Relaxed structures: I41/a BaMoO4(101) on Pca21 ZrO2(100)

2 cells of BaMoO4(101) on 3 of ZrO2(100), with [1-1-1] along [011]; the film is strained by +4.4% and −4.1% in the plane and +0.4% along its normal. The learned potential PET-MAD placed the film on the substrate, for up to three pairs of terminations. DFT then relaxed up to 6 Å on each side of the interface, with the rest of the substrate held and the rest of the film rigid, and the same atoms of each slab alone.

The strained slab of I41/a BaMoO4(101) alone (16 Ba, 16 Mo and 64 O atoms), relaxed in r2SCAN+rVV10:
96
Lattice="5.0641 5.0854 0 -10.1283 5.0854 0 0 0 33.6" pbc="T T F"
O -3.529 4.025 7.317
O -6.061 9.11 7.317
Ba -0.917 3.384 7.444
Ba -3.45 8.467 7.444
O -6.318 4.679 7.541
O 1.279 4.68 7.541
O 1.312 1.785 8.15
O -1.22 6.869 8.15
Mo -4.767 4.702 8.369
Mo 2.83 4.703 8.369
O -1.836 1.334 8.679
O -4.37 6.419 8.68
O -1.773 4.553 9.586
O -4.305 9.639 9.585
Mo -8.832 6.24 9.783
Mo -1.236 6.24 9.783
O -4.872 3.88 9.948
O 2.725 3.881 9.948
O -7.228 6.114 10.534
O 0.368 6.113 10.534
O 0.175 2.124 10.769
O -2.357 7.21 10.768
Ba -2.591 2.554 11.048
Ba -5.123 7.64 11.048
Ba -6.478 4.115 12.303
Ba 1.118 4.115 12.303
O -9.255 4.66 12.541
O -1.659 4.66 12.541
O -4.346 5.641 12.791
O 3.25 5.641 12.791
O -4.108 2.756 13.276
O -6.641 7.842 13.276
Mo -0.236 0.471 13.591
Mo -2.768 5.557 13.591
O 0.307 2.14 13.855
O -2.225 7.225 13.855
O -7.268 5.409 14.614
O 0.329 5.409 14.614
Mo -6.724 7.078 14.877
Mo 0.872 7.078 14.877
O -2.853 4.792 15.191
O 4.743 4.792 15.191
O -2.614 1.907 15.677
O -5.146 6.992 15.677
O -5.302 2.888 15.927
O 2.294 2.888 15.927
Ba -0.482 3.433 16.166
Ba -3.014 8.518 16.166
Ba -4.404 4.948 17.435
Ba 3.192 4.948 17.435
O -7.181 5.493 17.673
O 0.415 5.493 17.673
O 0.26 1.389 17.923
O -2.273 6.474 17.923
O -2.034 3.589 18.408
O -4.567 8.675 18.408
Mo -8.29 6.39 18.723
Mo -0.694 6.39 18.723
O -5.215 2.973 18.988
O 2.381 2.973 18.988
O -5.194 6.242 19.747
O 2.402 6.242 19.747
Mo -2.118 2.825 20.009
Mo -4.65 7.911 20.009
O -8.375 5.625 20.323
O -0.779 5.625 20.323
O -0.54 2.74 20.809
O -3.072 7.825 20.809
O -3.228 3.721 21.059
O -5.76 8.806 21.059
Ba -6.004 4.266 21.298
Ba 1.592 4.266 21.298
Ba 0.236 0.727 22.563
Ba -2.296 5.812 22.563
O -5.061 6.258 22.842
O 2.536 6.258 22.842
O -7.781 7.327 23.07
O -0.185 7.327 23.07
O -7.607 4.476 23.683
O -0.011 4.476 23.683
Mo -3.65 2.133 23.836
Mo -6.182 7.218 23.836
O -3.128 3.823 24.037
O -5.66 8.909 24.037
O -0.503 1.944 24.967
O -3.035 7.029 24.967
Mo -0.102 3.662 25.269
Mo -2.634 8.748 25.269
O -6.183 6.581 25.466
O 1.413 6.581 25.466
O -6.148 3.684 26.097
O 1.448 3.684 26.097
Ba -3.956 4.984 26.202
Ba 3.64 4.984 26.202
O -1.346 4.339 26.312
O -3.878 9.424 26.312
